Relaxed structures from a DFT study of interstitial N at the coincidence interface of NiAl(110) with Ta-terminated WC-type TaN(0001)

They can include metastable forms and reference structures, such as a clean host or a free molecule. Learned potentials proposed many of the starting structures, and made any amorphous part.

A periodic cell (Al78N61Ni78Ta80), relaxed in r2SCAN with the first 66 atoms held:
297
Lattice="-8.5906 8.0993 0 -5.7271 -12.149 0 -0.0582 0.4346 23.472" pbc="T T T"
Ni -6.718 -8.091 0.208
Ni -8.602 -3.862 0.227
Ni -9.191 -7.837 0.317
Ni -6.102 -4.305 0.259
Ni -3.56 -4.176 0.258
Ni -12.082 -3.805 0.308
Ni -11.728 -0.152 0.332
Ni -0.564 -0.095 0.284
Ni -8.913 0.208 0.302
Ni -9.167 4.173 0.252
Ni -5.968 4.305 0.345
Al -4.942 -9.923 0.364
Al -4.818 -6.424 0.356
Al -10.448 -5.653 0.384
Al -2.179 -2.166 0.442
Al -10.343 -2.115 0.378
Al -7.555 -1.764 0.414
Al -1.997 1.885 0.4
Al -10.459 2.085 0.374
Al -7.443 2.376 0.408
Al -7.668 6.096 0.378
Al -4.993 -2.033 0.492
Ni -3.462 -0.178 0.512
Ni -6.156 0.343 0.475
Al -4.598 2.141 0.517
Al -7.687 -6.005 0.758
N -4.347 -6.405 20.047
N -5.057 -9.253 20.054
N -7.192 -7.238 20.104
N -9.377 -5.212 20.108
N -6.496 -4.389 20.088
N -3.619 -3.574 20.053
N -11.529 -3.186 20.069
N -8.662 -2.391 20.101
N -5.774 -1.571 20.094
N -2.891 -0.736 20.09
N -10.801 -0.348 20.075
N -7.946 0.446 20.101
N -5.075 1.257 20.11
N -2.199 2.089 20.079
N -10.095 2.502 20.054
N -7.24 3.281 20.074
N -4.354 4.089 20.077
N -9.35 5.323 20.077
N -6.504 6.116 20.08
N -8.64 8.171 20.066
Ta -6.258 -10.439 21.516
Ta -8.389 -8.433 21.543
Ta -5.473 -7.631 21.539
Ta -10.57 -6.49 21.504
Ta -4.807 -4.744 21.475
Ta -12.706 -4.4 21.525
Ta -6.971 -2.798 21.55
Ta -4.045 -1.955 21.532
Ta -12.017 -1.556 21.528
Ta -1.183 -1.141 21.531
Ta -9.159 -0.771 21.541
Ta -11.3 1.288 21.519
Ta -8.502 2.066 21.524
Ta -5.632 2.887 21.543
Ta -10.563 4.123 21.522
Ta -7.689 4.861 21.549
Ta -7.681 -5.612 21.599
Ta -9.924 -3.611 21.555
Ta -6.274 0.002 21.598
Ta -3.388 0.92 21.597
Ni -3.368 -6.104 2.347
Al -13.399 -3.996 2.349
Ni -11.917 -1.977 2.338
Ni -6.294 -10.117 2.406
Al -4.801 -8.121 2.395
Ni -11.87 -5.944 2.37
Al -4.797 -4.057 2.409
Al -1.955 -4.044 2.373
Al -10.425 -3.925 2.389
Ni -8.95 -1.931 2.428
Al -10.424 0.049 2.374
Al -1.95 -0.016 2.424
Ni -9.007 2.12 2.379
Al -7.592 4.175 2.379
Ni -9.114 6.109 2.377
Al -7.686 -8.076 2.471
Ni -6.153 -6.078 2.53
Al -7.567 -3.969 2.46
Ni -3.453 -2.014 2.508
Ni -6.212 -1.933 2.539
Al -7.593 0.13 2.453
Al -4.797 0.069 2.518
Ni -6.14 2.142 2.497
Ni -3.328 2.05 2.526
Al -4.743 4.147 2.454
Ni -9.12 -5.993 2.575
Ni -11.915 -3.969 4.352
Ni -3.352 -3.984 4.418
Al -13.354 -1.976 4.385
Al -10.464 -1.968 4.406
Al -1.908 -1.989 4.441
Ni -11.892 0.032 4.394
Ni -0.476 0.029 4.397
Al -10.48 2.08 4.395
Ni -9.046 4.116 4.379
Al -7.609 6.129 4.391
Al -7.629 -10.081 4.485
Ni -6.203 -8.056 4.455
Ni -9.074 -8.034 4.517
Al -10.51 -6.008 4.507
Al -7.626 -6.029 4.515
Al -4.735 -6.044 4.459
Ni -9.029 -3.999 4.458
Ni -6.195 -4.028 4.483
Al -7.616 -1.967 4.517
Al -4.796 -1.971 4.537
Ni -3.35 0.032 4.508
Ni -9.031 0.065 4.46
Ni -6.199 0.078 4.543
Al -7.617 2.098 4.475
Al -4.753 2.08 4.54
Ni -6.169 4.096 4.456
Ni -6.162 -10.059 6.437
Al -4.729 -8.043 6.43
Ni -3.316 -5.992 6.434
Al -13.336 -3.999 6.366
Al -10.467 -4.01 6.427
Ni -11.908 -1.987 6.42
Al -10.482 0.051 6.432
Al -1.887 0.051 6.438
Al -10.466 4.106 6.419
Al -7.586 4.081 6.445
Ni -9.014 6.114 6.428
Al -7.603 -8.039 6.509
Ni -11.924 -6.016 6.482
Ni -6.177 -6.029 6.516
Al -7.623 -3.998 6.532
Al -4.788 -3.981 6.46
Ni -9.059 -1.981 6.487
Ni -3.307 -1.979 6.503
Al -7.635 0.048 6.54
Ni -9.063 2.079 6.469
Ni -3.294 2.081 6.544
Ni -9.057 -6.039 6.558
Ni -6.208 -1.955 6.579
Al -4.742 0.052 6.567
Ni -6.178 2.045 6.571
Al -4.763 4.085 6.552
Ni -11.926 -4.023 8.34
Ni -0.429 0.078 8.327
Ni -3.371 -3.954 8.37
Ni -11.883 0.026 8.427
Ni -8.992 4.042 8.389
Al -7.514 -10.003 8.541
Ni -6.096 -7.964 8.475
Al -4.719 -5.966 8.494
Ni -9.108 -4.034 8.538
Al -13.328 -1.951 8.471
Al -10.488 -2.027 8.479
Al -1.795 -1.944 8.483
Ni -9.139 0.017 8.521
Al -7.667 1.994 8.549
Al -10.531 2.057 8.466
Al -7.616 6.034 8.502
Ni -8.985 -8.039 8.566
Al -10.532 -6.11 8.554
Al -7.593 -5.963 8.572
Ni -6.151 -3.931 8.577
Al -7.668 -1.98 8.581
Al -4.702 -1.901 8.555
Ni -6.204 0.043 8.614
Ni -3.18 0.082 8.554
Al -4.668 2.041 8.597
Ni -6.213 3.97 8.603
Al -13.358 -4.1 10.212
Al -10.516 4.119 10.182
Ni -6.051 -9.662 10.547
Al -4.531 -7.929 10.477
Al -10.707 -4.261 10.472
Ni -11.879 -2.232 10.464
Al -10.554 -0.126 10.543
Al -1.699 0.233 10.516
Al -7.429 -7.753 10.554
Ni -5.955 -5.819 10.595
Ni -3.44 -5.761 10.611
Al -7.665 -4.042 10.569
Al -4.695 -3.621 10.567
Ni -6.364 -1.792 10.643
Al -4.611 -0.123 10.578
Al -7.805 0.197 10.588
Ni -5.961 1.845 10.637
Al -7.638 3.661 10.605
Al -4.676 4.057 10.577
Ni -9.156 -6.007 10.702
Ni -9.131 -2.115 10.653
Ni -2.857 -1.816 10.711
Ni -9.57 2.036 10.74
Ni -3.099 2.184 10.677
Ni -8.936 5.722 10.689
Ni -6.392 5.864 10.693
N -0.149 0.023 11.71
Ta -12.007 -1.492 12.827
Ta -10.567 4.101 12.82
Ta -6.338 -10.482 12.914
Ta -8.514 -8.439 12.912
Ta -5.642 -7.637 12.889
Ta -10.573 -6.398 12.889
Ta -7.694 -5.664 12.887
Ta -4.861 -4.87 12.921
Ta -12.719 -4.371 12.853
Ta -9.794 -3.555 12.881
Ta -6.993 -2.776 12.901
Ta -4.204 -2.001 12.868
Ta -1.281 -1.199 12.928
Ta -9.123 -0.721 12.906
Ta -6.283 0.061 12.901
Ta -3.449 0.852 12.895
Ta -11.263 1.286 12.869
Ta -8.34 2.081 12.891
Ta -5.584 2.923 12.91
Ta -7.688 4.946 12.953
N -5.103 -9.262 14.335
N -9.363 -5.198 14.343
N -3.663 -3.594 14.319
N -11.515 -3.16 14.309
N -2.954 -0.767 14.35
N -10.801 -0.339 14.34
N -10.067 2.478 14.319
N -7.252 -7.238 14.366
N -4.366 -6.437 14.35
N -6.517 -4.411 14.353
N -8.653 -2.359 14.354
N -5.809 -1.569 14.36
N -7.924 0.462 14.372
N -5.085 1.277 14.36
N -2.247 2.077 14.36
N -7.221 3.314 14.385
N -4.38 4.13 14.376
N -9.373 5.323 14.357
N -6.501 6.159 14.353
N -8.666 8.16 14.362
Ta -12 -1.559 15.745
Ta -10.566 4.106 15.745
Ta -6.278 -10.468 15.777
Ta -8.428 -8.446 15.784
Ta -5.561 -7.642 15.767
Ta -10.568 -6.406 15.78
Ta -7.707 -5.609 15.78
Ta -4.84 -4.806 15.768
Ta -12.711 -4.383 15.762
Ta -9.852 -3.578 15.765
Ta -6.988 -2.78 15.781
Ta -4.126 -1.972 15.767
Ta -1.268 -1.158 15.782
Ta -9.133 -0.748 15.777
Ta -6.27 0.058 15.786
Ta -3.414 0.864 15.78
Ta -11.28 1.273 15.756
Ta -8.416 2.087 15.777
Ta -5.557 2.898 15.79
Ta -7.703 4.928 15.787
N -5.073 -9.255 17.205
N -7.226 -7.229 17.223
N -4.359 -6.425 17.201
N -9.368 -5.203 17.222
N -6.513 -4.4 17.22
N -3.639 -3.585 17.201
N -11.516 -3.178 17.204
N -8.655 -2.373 17.221
N -5.791 -1.564 17.223
N -2.93 -0.75 17.221
N -10.802 -0.348 17.205
N -7.937 0.459 17.224
N -5.075 1.269 17.231
N -2.217 2.082 17.222
N -10.087 2.49 17.199
N -7.223 3.295 17.226
N -4.363 4.105 17.225
N -9.373 5.322 17.213
N -6.506 6.138 17.217
N -8.652 8.16 17.21
Ta -6.264 -10.465 18.649
Ta -5.549 -7.629 18.65
Ta -4.834 -4.796 18.637
Ta -12.708 -4.397 18.648
Ta -11.992 -1.559 18.644
Ta -11.277 1.277 18.64
Ta -10.559 4.114 18.638
Ta -8.413 -8.446 18.666
Ta -10.561 -6.425 18.658
Ta -7.698 -5.612 18.682
Ta -9.847 -3.59 18.663
Ta -6.985 -2.778 18.669
Ta -4.114 -1.959 18.658
Ta -1.25 -1.15 18.658
Ta -9.131 -0.758 18.663
Ta -6.265 0.051 18.68
Ta -3.402 0.869 18.677
Ta -8.417 2.076 18.657
Ta -5.552 2.882 18.671
Ta -7.699 4.917 18.659

A periodic cell (Al78N61Ni78Ta80), relaxed in r2SCAN with the first 66 atoms held:
297
Lattice="-8.5906 8.0993 0 -5.7271 -12.149 0 -0.0582 0.4346 23.472" pbc="T T T"
Ni -6.718 -8.091 0.208
Ni -8.602 -3.862 0.227
Ni -9.191 -7.837 0.317
Ni -6.102 -4.305 0.259
Ni -3.56 -4.176 0.258
Ni -12.082 -3.805 0.308
Ni -11.728 -0.152 0.332
Ni -0.564 -0.095 0.284
Ni -8.913 0.208 0.302
Ni -9.167 4.173 0.252
Ni -5.968 4.305 0.345
Al -4.942 -9.923 0.364
Al -4.818 -6.424 0.356
Al -10.448 -5.653 0.384
Al -2.179 -2.166 0.442
Al -10.343 -2.115 0.378
Al -7.555 -1.764 0.414
Al -1.997 1.885 0.4
Al -10.459 2.085 0.374
Al -7.443 2.376 0.408
Al -7.668 6.096 0.378
Al -4.993 -2.033 0.492
Ni -3.462 -0.178 0.512
Ni -6.156 0.343 0.475
Al -4.598 2.141 0.517
Al -7.687 -6.005 0.758
N -4.347 -6.405 20.047
N -5.057 -9.253 20.054
N -7.192 -7.238 20.104
N -9.377 -5.212 20.108
N -6.496 -4.389 20.088
N -3.619 -3.574 20.053
N -11.529 -3.186 20.069
N -8.662 -2.391 20.101
N -5.774 -1.571 20.094
N -2.891 -0.736 20.09
N -10.801 -0.348 20.075
N -7.946 0.446 20.101
N -5.075 1.257 20.11
N -2.199 2.089 20.079
N -10.095 2.502 20.054
N -7.24 3.281 20.074
N -4.354 4.089 20.077
N -9.35 5.323 20.077
N -6.504 6.116 20.08
N -8.64 8.171 20.066
Ta -6.258 -10.439 21.516
Ta -8.389 -8.433 21.543
Ta -5.473 -7.631 21.539
Ta -10.57 -6.49 21.504
Ta -4.807 -4.744 21.475
Ta -12.706 -4.4 21.525
Ta -6.971 -2.798 21.55
Ta -4.045 -1.955 21.532
Ta -12.017 -1.556 21.528
Ta -1.183 -1.141 21.531
Ta -9.159 -0.771 21.541
Ta -11.3 1.288 21.519
Ta -8.502 2.066 21.524
Ta -5.632 2.887 21.543
Ta -10.563 4.123 21.522
Ta -7.689 4.861 21.549
Ta -7.681 -5.612 21.599
Ta -9.924 -3.611 21.555
Ta -6.274 0.002 21.598
Ta -3.388 0.92 21.597
Ni -3.382 -6.099 2.345
Ni -11.933 -1.968 2.339
Ni -6.309 -10.104 2.406
Al -4.822 -8.112 2.392
Ni -11.891 -5.934 2.373
Al -13.413 -3.984 2.353
Al -4.811 -4.047 2.41
Al -1.97 -4.037 2.371
Al -10.452 -3.918 2.399
Ni -8.969 -1.922 2.427
Al -1.961 -0.006 2.424
Al -10.438 0.058 2.372
Al -7.608 0.135 2.45
Ni -9.019 2.128 2.372
Al -7.608 4.183 2.374
Ni -9.126 6.119 2.381
Al -7.706 -8.064 2.471
Ni -6.169 -6.066 2.538
Al -7.591 -3.963 2.465
Ni -3.462 -2.005 2.509
Ni -6.229 -1.927 2.537
Al -4.81 0.074 2.517
Ni -6.155 2.147 2.49
Ni -3.344 2.057 2.523
Al -4.761 4.157 2.452
Ni -9.14 -5.985 2.576
Al -4.794 -10.051 4.386
Ni -3.368 -3.961 4.419
Ni -11.953 -3.942 4.375
Al -10.492 -1.95 4.408
Al -1.926 -1.966 4.446
Ni -11.916 0.055 4.385
Ni -0.503 0.052 4.407
Al -10.499 2.098 4.388
Ni -9.07 4.132 4.371
Ni -6.205 4.114 4.443
Al -7.639 6.152 4.4
Al -7.658 -10.057 4.479
Ni -9.111 -8.014 4.515
Ni -6.231 -8.026 4.455
Al -10.552 -5.985 4.511
Al -7.66 -6.008 4.518
Al -4.754 -6.022 4.461
Ni -9.07 -3.985 4.468
Ni -6.22 -4.013 4.482
Al -7.65 -1.956 4.515
Al -4.817 -1.954 4.531
Ni -9.057 0.078 4.454
Ni -6.231 0.084 4.541
Ni -3.37 0.053 4.506
Al -7.643 2.114 4.468
Al -4.787 2.098 4.53
Ni -6.214 -10.02 6.42
Al -4.767 -8.005 6.43
Ni -3.327 -5.963 6.426
Al -13.393 -3.961 6.397
Ni -11.95 -1.949 6.409
Al -10.51 0.077 6.428
Al -10.493 4.138 6.421
Al -7.623 4.115 6.44
Ni -9.05 6.148 6.444
Al -7.648 -7.997 6.51
Ni -11.981 -5.975 6.504
Ni -6.21 -5.993 6.514
Al -10.541 -3.979 6.454
Al -7.665 -3.97 6.524
Al -4.805 -3.953 6.455
Ni -9.103 -1.965 6.503
Ni -3.34 -1.943 6.501
Al -7.676 0.073 6.537
Al -1.917 0.088 6.454
Ni -9.094 2.111 6.463
Ni -3.341 2.123 6.515
Al -4.814 4.124 6.543
Ni -9.115 -5.997 6.557
Ni -6.242 -1.925 6.557
Al -4.779 0.084 6.554
Ni -6.225 2.068 6.556
Ni -12.051 -3.986 8.419
Ni -3.395 -3.919 8.385
Al -13.397 -1.91 8.425
Ni -11.911 0.047 8.414
Ni -0.495 0.131 8.406
Ni -9.019 4.101 8.391
Al -7.606 -9.958 8.514
Ni -6.149 -7.912 8.499
Al -4.725 -5.942 8.468
Ni -9.172 -3.992 8.521
Ni -6.178 -3.897 8.529
Al -10.551 -2.003 8.492
Al -1.852 -1.907 8.481
Ni -9.176 0.039 8.527
Ni -3.244 0.121 8.53
Al -7.71 2.038 8.549
Al -10.554 2.089 8.47
Al -7.673 6.113 8.532
Ni -9.07 -7.989 8.565
Al -10.595 -6.044 8.561
Al -7.654 -5.936 8.553
Al -7.694 -1.942 8.573
Al -4.751 -1.867 8.555
Ni -6.241 0.091 8.6
Al -4.736 2.093 8.574
Ni -6.268 4.039 8.589
Al -10.518 4.154 10.191
Al -4.588 -7.959 10.445
Al -13.586 -3.997 10.444
Ni -12.033 -2.152 10.415
Ni -6.143 -9.757 10.486
Al -7.521 -7.766 10.534
Ni -5.99 -5.916 10.502
Al -10.806 -4.15 10.494
Al -7.781 -3.982 10.475
Al -4.732 -3.617 10.545
Al -10.597 -0.098 10.544
Al -1.839 0.282 10.543
Ni -3.456 -5.768 10.618
Ni -6.334 -1.696 10.6
Al -4.628 -0.038 10.574
Al -7.836 0.222 10.589
Ni -6.042 1.906 10.611
Ni -3.216 2.243 10.645
Al -7.696 3.738 10.592
Al -4.767 4.118 10.579
Ni -9.275 -5.923 10.693
Ni -9.188 -2.092 10.662
Ni -2.902 -1.819 10.709
Ni -9.588 2.058 10.744
Ni -8.962 5.886 10.7
Ni -6.423 5.978 10.693
N -6.435 -4.468 11.73
Ta -6.278 -10.531 12.834
Ta -11.977 -1.513 12.818
Ta -10.536 4.112 12.825
Ta -8.491 -8.474 12.913
Ta -5.621 -7.662 12.892
Ta -10.558 -6.411 12.903
Ta -7.668 -5.666 12.889
Ta -4.833 -4.841 12.948
Ta -12.634 -4.398 12.889
Ta -9.787 -3.569 12.9
Ta -6.967 -2.785 12.902
Ta -4.163 -1.979 12.876
Ta -1.237 -1.184 12.883
Ta -9.117 -0.72 12.909
Ta -6.274 0.059 12.893
Ta -3.418 0.854 12.897
Ta -11.251 1.287 12.876
Ta -8.325 2.086 12.886
Ta -5.562 2.903 12.911
Ta -7.663 4.97 12.954
N -5.074 -9.271 14.317
N -3.641 -3.594 14.335
N -11.481 -3.167 14.333
N -2.927 -0.77 14.334
N -10.786 -0.341 14.34
N -2.215 2.062 14.342
N -10.049 2.48 14.317
N -9.351 5.328 14.343
N -8.635 8.147 14.334
N -7.233 -7.25 14.365
N -4.35 -6.443 14.36
N -9.341 -5.213 14.354
N -6.502 -4.407 14.389
N -8.631 -2.362 14.356
N -5.799 -1.569 14.356
N -7.914 0.466 14.368
N -5.065 1.27 14.357
N -7.202 3.312 14.381
N -4.363 4.115 14.375
N -6.478 6.142 14.373
Ta -11.983 -1.561 15.748
Ta -10.553 4.105 15.745
Ta -6.257 -10.477 15.752
Ta -8.409 -8.454 15.78
Ta -5.545 -7.645 15.763
Ta -10.548 -6.418 15.787
Ta -7.693 -5.617 15.79
Ta -4.825 -4.809 15.784
Ta -12.696 -4.389 15.765
Ta -9.831 -3.584 15.773
Ta -6.976 -2.778 15.79
Ta -4.114 -1.973 15.766
Ta -1.249 -1.159 15.764
Ta -9.119 -0.75 15.778
Ta -6.258 0.056 15.784
Ta -3.397 0.86 15.776
Ta -11.267 1.272 15.759
Ta -8.403 2.086 15.775
Ta -5.542 2.891 15.788
Ta -7.689 4.921 15.789
N -5.064 -9.26 17.197
N -7.214 -7.235 17.225
N -4.349 -6.429 17.206
N -9.357 -5.208 17.228
N -6.504 -4.402 17.227
N -3.627 -3.583 17.205
N -11.506 -3.18 17.206
N -8.646 -2.374 17.226
N -5.78 -1.564 17.226
N -2.917 -0.752 17.215
N -10.793 -0.35 17.206
N -7.927 0.458 17.224
N -5.064 1.265 17.229
N -2.201 2.076 17.214
N -10.077 2.49 17.2
N -7.213 3.292 17.226
N -4.35 4.099 17.226
N -9.363 5.323 17.208
N -6.495 6.134 17.219
N -8.642 8.158 17.202
Ta -6.258 -10.467 18.643
Ta -5.543 -7.632 18.649
Ta -4.828 -4.797 18.641
Ta -12.703 -4.398 18.649
Ta -11.987 -1.561 18.643
Ta -11.272 1.276 18.641
Ta -10.553 4.115 18.638
Ta -8.406 -8.449 18.664
Ta -10.555 -6.428 18.66
Ta -7.692 -5.615 18.685
Ta -9.842 -3.592 18.666
Ta -6.98 -2.778 18.671
Ta -4.108 -1.958 18.658
Ta -1.245 -1.151 18.653
Ta -9.126 -0.759 18.664
Ta -6.259 0.051 18.68
Ta -3.395 0.868 18.674
Ta -8.412 2.075 18.657
Ta -5.546 2.88 18.671
Ta -7.694 4.915 18.659

A periodic cell (Al78N61Ni78Ta80), relaxed in r2SCAN with the first 66 atoms held:
297
Lattice="-8.5906 8.0993 0 -5.7271 -12.149 0 -0.0582 0.4346 23.472" pbc="T T T"
Ni -6.718 -8.091 0.208
Ni -8.602 -3.862 0.227
Ni -9.191 -7.837 0.317
Ni -6.102 -4.305 0.259
Ni -3.56 -4.176 0.258
Ni -12.082 -3.805 0.308
Ni -11.728 -0.152 0.332
Ni -0.564 -0.095 0.284
Ni -8.913 0.208 0.302
Ni -9.167 4.173 0.252
Ni -5.968 4.305 0.345
Al -4.942 -9.923 0.364
Al -4.818 -6.424 0.356
Al -10.448 -5.653 0.384
Al -2.179 -2.166 0.442
Al -10.343 -2.115 0.378
Al -7.555 -1.764 0.414
Al -1.997 1.885 0.4
Al -10.459 2.085 0.374
Al -7.443 2.376 0.408
Al -7.668 6.096 0.378
Al -4.993 -2.033 0.492
Ni -3.462 -0.178 0.512
Ni -6.156 0.343 0.475
Al -4.598 2.141 0.517
Al -7.687 -6.005 0.758
N -4.347 -6.405 20.047
N -5.057 -9.253 20.054
N -7.192 -7.238 20.104
N -9.377 -5.212 20.108
N -6.496 -4.389 20.088
N -3.619 -3.574 20.053
N -11.529 -3.186 20.069
N -8.662 -2.391 20.101
N -5.774 -1.571 20.094
N -2.891 -0.736 20.09
N -10.801 -0.348 20.075
N -7.946 0.446 20.101
N -5.075 1.257 20.11
N -2.199 2.089 20.079
N -10.095 2.502 20.054
N -7.24 3.281 20.074
N -4.354 4.089 20.077
N -9.35 5.323 20.077
N -6.504 6.116 20.08
N -8.64 8.171 20.066
Ta -6.258 -10.439 21.516
Ta -8.389 -8.433 21.543
Ta -5.473 -7.631 21.539
Ta -10.57 -6.49 21.504
Ta -4.807 -4.744 21.475
Ta -12.706 -4.4 21.525
Ta -6.971 -2.798 21.55
Ta -4.045 -1.955 21.532
Ta -12.017 -1.556 21.528
Ta -1.183 -1.141 21.531
Ta -9.159 -0.771 21.541
Ta -11.3 1.288 21.519
Ta -8.502 2.066 21.524
Ta -5.632 2.887 21.543
Ta -10.563 4.123 21.522
Ta -7.689 4.861 21.549
Ta -7.681 -5.612 21.599
Ta -9.924 -3.611 21.555
Ta -6.274 0.002 21.598
Ta -3.388 0.92 21.597
Ni -3.384 -6.09 2.344
Ni -11.931 -1.961 2.341
Ni -6.307 -10.097 2.406
Al -4.82 -8.106 2.393
Ni -11.889 -5.928 2.372
Al -13.412 -3.976 2.354
Al -4.81 -4.034 2.414
Al -1.97 -4.029 2.371
Al -10.45 -3.91 2.399
Ni -8.967 -1.913 2.43
Al -1.958 0.002 2.424
Al -10.437 0.067 2.372
Al -7.605 0.145 2.448
Ni -9.018 2.135 2.37
Al -7.606 4.19 2.372
Al -4.755 4.168 2.447
Ni -9.126 6.123 2.378
Al -7.701 -8.054 2.472
Ni -6.163 -6.056 2.533
Al -7.586 -3.951 2.465
Ni -3.458 -1.996 2.513
Ni -6.225 -1.914 2.542
Al -4.805 0.085 2.515
Ni -3.338 2.071 2.521
Ni -6.149 2.157 2.486
Ni -9.137 -5.972 2.574
Al -4.792 -10.031 4.391
Ni -11.948 -3.926 4.374
Ni -3.362 -3.94 4.424
Al -10.49 -1.929 4.411
Al -1.922 -1.947 4.447
Ni -11.916 0.077 4.386
Ni -0.499 0.07 4.41
Al -10.491 2.117 4.381
Ni -6.193 4.135 4.432
Ni -9.066 4.152 4.371
Al -7.633 6.172 4.397
Al -7.653 -10.038 4.479
Ni -9.106 -7.994 4.513
Ni -6.231 -8.004 4.455
Al -10.544 -5.961 4.511
Al -7.662 -5.984 4.51
Al -4.753 -5.998 4.459
Ni -9.068 -3.96 4.47
Ni -6.219 -3.991 4.49
Al -7.643 -1.935 4.519
Al -4.813 -1.935 4.537
Ni -9.049 0.097 4.453
Ni -6.223 0.107 4.535
Ni -3.366 0.074 4.504
Al -7.634 2.134 4.459
Al -4.78 2.117 4.524
Ni -6.219 -9.974 6.432
Al -4.76 -7.972 6.428
Ni -3.315 -5.927 6.406
Al -13.387 -3.925 6.395
Ni -11.942 -1.906 6.419
Al -10.501 0.111 6.425
Ni -9.071 2.145 6.447
Al -7.602 4.148 6.423
Al -10.481 4.17 6.428
Ni -9.036 6.18 6.438
Al -7.658 -7.968 6.509
Ni -6.225 -5.971 6.491
Ni -11.968 -5.936 6.501
Al -10.529 -3.943 6.465
Al -7.66 -3.94 6.539
Al -4.804 -3.925 6.466
Ni -9.095 -1.928 6.5
Ni -3.33 -1.922 6.504
Al -7.662 0.099 6.537
Al -1.913 0.116 6.455
Ni -6.215 2.099 6.544
Ni -3.344 2.147 6.513
Al -4.805 4.157 6.538
Ni -9.11 -5.962 6.561
Ni -6.24 -1.905 6.573
Al -4.775 0.106 6.555
Al -4.824 -9.975 8.415
Al -4.755 -5.917 8.408
Ni -12.049 -3.93 8.418
Ni -3.39 -3.897 8.409
Ni -11.894 0.102 8.43
Ni -0.489 0.159 8.401
Al -10.516 2.139 8.431
Ni -8.968 4.155 8.371
Al -7.616 -9.929 8.521
Ni -6.169 -7.894 8.486
Al -10.536 -1.969 8.489
Al -1.839 -1.872 8.479
Al -4.735 -1.841 8.54
Ni -9.162 0.077 8.523
Ni -3.243 0.152 8.533
Al -7.687 2.065 8.547
Al -7.652 6.164 8.532
Ni -9.07 -7.948 8.567
Al -10.586 -5.998 8.568
Al -7.639 -5.886 8.564
Ni -9.151 -3.961 8.553
Ni -6.167 -3.863 8.579
Al -7.7 -1.927 8.585
Ni -6.234 0.096 8.611
Al -4.735 2.118 8.575
Ni -6.246 4.08 8.576
Al -10.441 4.209 10.179
Al -4.598 -7.971 10.394
Ni -3.402 -5.664 10.402
Al -13.577 -3.937 10.447
Ni -12.058 -2.074 10.384
Ni -6.181 -9.68 10.521
Al -7.532 -7.668 10.531
Al -10.807 -4.082 10.488
Al -10.553 -0.114 10.542
Al -1.834 0.314 10.542
Ni -5.952 -5.718 10.551
Al -7.706 -4.014 10.568
Al -4.704 -3.517 10.571
Al -4.644 -0.064 10.579
Al -7.82 0.236 10.585
Ni -6.027 1.908 10.616
Al -7.666 3.763 10.584
Al -4.768 4.142 10.579
Ni -9.296 -5.883 10.72
Ni -9.153 -2.09 10.665
Ni -2.872 -1.789 10.722
Ni -6.391 -1.745 10.651
Ni -9.569 2.064 10.717
Ni -3.22 2.269 10.652
Ni -8.926 5.938 10.713
Ni -6.405 6.017 10.7
N -4.485 -6.519 11.699
Ta -6.281 -10.539 12.84
Ta -11.956 -1.561 12.826
Ta -10.544 4.11 12.822
Ta -8.494 -8.474 12.901
Ta -5.64 -7.69 12.919
Ta -10.558 -6.414 12.914
Ta -7.702 -5.669 12.885
Ta -4.862 -4.887 12.928
Ta -12.634 -4.408 12.89
Ta -9.765 -3.582 12.9
Ta -6.975 -2.785 12.902
Ta -4.182 -1.993 12.881
Ta -1.25 -1.179 12.886
Ta -9.104 -0.727 12.906
Ta -6.279 0.063 12.902
Ta -3.425 0.85 12.894
Ta -11.281 1.269 12.879
Ta -8.335 2.092 12.874
Ta -5.564 2.906 12.91
Ta -7.665 4.971 12.955
N -5.076 -9.281 14.332
N -3.65 -3.595 14.327
N -11.478 -3.177 14.341
N -2.935 -0.772 14.334
N -10.782 -0.34 14.336
N -2.219 2.058 14.338
N -10.061 2.477 14.313
N -9.36 5.324 14.338
N -8.638 8.14 14.339
N -7.234 -7.256 14.375
N -4.357 -6.448 14.377
N -9.343 -5.215 14.354
N -6.502 -4.419 14.364
N -8.632 -2.364 14.361
N -5.799 -1.569 14.357
N -7.913 0.465 14.367
N -5.069 1.268 14.358
N -7.207 3.31 14.379
N -4.362 4.112 14.379
N -6.48 6.139 14.378
Ta -11.984 -1.564 15.748
Ta -10.56 4.101 15.739
Ta -6.26 -10.483 15.755
Ta -8.412 -8.46 15.78
Ta -5.551 -7.654 15.779
Ta -10.551 -6.422 15.79
Ta -7.691 -5.62 15.783
Ta -4.831 -4.81 15.777
Ta -12.699 -4.393 15.768
Ta -9.832 -3.585 15.776
Ta -6.975 -2.785 15.783
Ta -4.117 -1.976 15.767
Ta -1.254 -1.162 15.764
Ta -9.12 -0.75 15.778
Ta -6.26 0.055 15.785
Ta -3.4 0.857 15.775
Ta -11.268 1.269 15.763
Ta -8.408 2.084 15.771
Ta -5.546 2.89 15.789
Ta -7.693 4.917 15.788
N -5.064 -9.266 17.204
N -7.219 -7.237 17.226
N -4.35 -6.429 17.207
N -9.356 -5.21 17.227
N -6.506 -4.405 17.224
N -3.631 -3.586 17.203
N -11.507 -3.182 17.209
N -8.645 -2.376 17.225
N -5.783 -1.566 17.224
N -2.919 -0.754 17.215
N -10.793 -0.352 17.208
N -7.929 0.457 17.224
N -5.066 1.264 17.23
N -2.204 2.074 17.215
N -10.079 2.488 17.199
N -7.216 3.29 17.224
N -4.352 4.096 17.227
N -9.367 5.32 17.206
N -6.498 6.131 17.22
N -8.644 8.154 17.203
Ta -6.259 -10.469 18.645
Ta -4.829 -4.798 18.64
Ta -12.703 -4.4 18.65
Ta -11.988 -1.563 18.645
Ta -11.272 1.275 18.642
Ta -10.554 4.114 18.637
Ta -8.408 -8.45 18.665
Ta -5.544 -7.633 18.651
Ta -10.556 -6.429 18.661
Ta -7.693 -5.615 18.684
Ta -9.842 -3.593 18.666
Ta -6.981 -2.779 18.67
Ta -4.109 -1.96 18.657
Ta -1.246 -1.152 18.653
Ta -9.126 -0.76 18.663
Ta -6.26 0.05 18.68
Ta -3.396 0.866 18.674
Ta -8.413 2.075 18.656
Ta -5.548 2.879 18.671
Ta -7.695 4.914 18.659
